Relaxed structures: P63mc CdSe(11-20) on F-43m BN(110)

1 cell of CdSe(11-20) on 6 of BN(110), with [0001] along [001]; the film is strained by +2.5% and +2.2% in the plane and −2.3% along its normal. The learned potential PET-MAD placed the film on the substrate, for up to three pairs of terminations. DFT then relaxed up to 6 Å on each side of the interface, with the rest of the substrate held and the rest of the film rigid, and the same atoms of each slab alone.

The strained slab of P63mc CdSe(11-20) alone (22 Cd and 22 Se atoms), relaxed in r2SCAN+rVV10:
44
Lattice="0 7.2211 0 -7.6592 0 0 0 0 34.56" pbc="T T F"
Se -7.596 0.759 6.593
Se -2.618 4.369 6.594
Cd -2.123 1.936 7.281
Cd -0.433 5.548 7.28
Se -3.85 0.697 8.837
Cd -6.372 1.603 8.757
Se -6.365 4.308 8.836
Cd -3.84 5.214 8.758
Se -0.031 0.68 10.919
Se -2.526 4.29 10.92
Cd -2.54 1.607 10.978
Cd -0.016 5.218 10.976
Se -3.867 0.648 13.049
Cd -3.842 5.185 13.049
Cd -6.376 1.574 13.05
Se -6.352 4.259 13.05
Se -0.037 0.648 15.164
Cd -2.547 1.574 15.165
Se -2.522 4.259 15.165
Cd -0.012 5.185 15.164
Se -3.867 0.648 17.279
Cd -6.376 1.574 17.28
Se -6.352 4.259 17.28
Cd -3.842 5.185 17.279
Se -0.037 0.648 19.394
Cd -2.547 1.574 19.395
Se -2.522 4.259 19.395
Cd -0.012 5.185 19.394
Se -3.867 0.648 21.509
Cd -6.376 1.574 21.51
Se -6.352 4.259 21.51
Cd -3.842 5.185 21.509
Se -0.035 0.681 23.642
Cd -2.541 1.611 23.58
Se -2.524 4.291 23.641
Cd -0.015 5.221 23.581
Se -3.856 0.704 25.72
Se -6.362 4.314 25.722
Cd -6.377 1.61 25.802
Cd -3.838 5.223 25.8
Cd -2.13 1.945 27.276
Cd -0.427 5.55 27.278
Se -7.602 0.765 27.962
Se -2.62 4.38 27.967
